Relaxed point defects in MgGa2SnN4 (I-42m)

Each is one defect in a periodic cell, named by the atoms that it adds and removes. Nearby atoms may have rearranged, and its site needn't be the most stable one. Unless it was free, the lattice is the bulk crystal's, which may come from another functional.

One interstitial Na atom (Ga20Mg10N40NaSn10, charge +1), relaxed in r2SCAN:
81
Lattice="-9.285 4.6425 0 -4.6425 -9.285 0 4.6425 0 9.3326" pbc="T T T"
N -3.483 -8.122 1.245
N -10.453 -5.783 1.241
N -5.806 -5.81 1.238
N -8.118 -3.5 1.232
N -3.495 -3.507 1.21
N -10.409 -1.198 1.22
N -5.832 -1.15 1.212
N -1.143 -1.136 1.217
N -8.096 1.146 1.218
N -3.52 1.193 1.226
Ga -4.643 -6.964 2.319
Ga -2.296 -4.793 2.327
Ga -6.981 -4.67 2.323
Ga -11.59 -4.615 2.331
Ga -9.253 -2.344 2.332
Ga -4.791 -2.323 2.325
Ga -6.962 -0.002 2.335
Ga -2.346 0.148 2.331
Ga -9.132 2.319 2.331
Ga -4.674 2.341 2.337
Na -2.319 -2.323 2.464
N -8.136 -5.814 3.423
N -3.485 -5.835 3.432
N -10.434 -3.467 3.423
N -5.834 -3.513 3.428
N -8.095 -1.184 3.419
N -5.833 1.18 3.423
N -1.158 1.195 3.432
N -8.092 3.509 3.438
N -1.094 -3.54 3.485
N -3.548 -1.109 3.48
Mg -6.973 -6.951 4.674
Mg -2.309 -6.973 4.675
Sn -4.645 -4.658 4.665
Sn -9.285 -4.641 4.667
Mg -6.963 -2.343 4.677
Sn -9.232 -0.054 4.707
Sn -4.694 0.043 4.707
Sn 0 0.015 4.665
Mg -6.963 2.333 4.688
Mg -2.322 -2.326 4.865
N -3.481 -8.111 5.901
N -5.808 -5.81 5.906
N -1.157 -5.826 5.923
N -8.123 -3.486 5.914
N -3.508 -3.515 5.941
N 1.177 -3.482 5.926
N -5.821 -1.178 5.915
N -1.142 -1.13 5.937
N -3.477 1.176 5.913
N -5.804 3.487 5.916
Ga -4.644 -6.962 6.993
Ga -2.32 -4.669 7.005
Ga -6.959 -4.646 6.994
Ga -9.282 -2.338 7.008
Ga -4.661 -2.328 7.005
Ga 0.001 -2.324 6.994
Ga -6.965 -0.023 7.002
Ga -2.325 0.02 7.007
Ga 2.324 0.022 6.981
Ga -4.625 2.338 6.99
N -1.164 -8.13 8.091
N -3.493 -5.803 8.085
N -5.802 -3.495 8.087
N -1.16 -3.487 8.073
N -8.127 -1.168 8.091
N -3.49 -1.158 8.069
N 1.145 -1.134 8.056
N -5.774 1.139 8.056
N -1.155 1.165 8.085
N -3.481 3.491 8.086
Sn 2.328 -2.32 9.208
Sn -2.327 -6.957 9.316
Mg -0.013 -4.659 9.314
Mg -9.27 -4.628 9.319
Mg -4.642 -4.646 9.327
Sn -6.964 -2.341 9.318
Sn -2.34 -2.334 9.304
Mg -4.632 -0.004 9.324
Mg -0.005 0.003 9.322
Sn -2.305 2.337 9.316
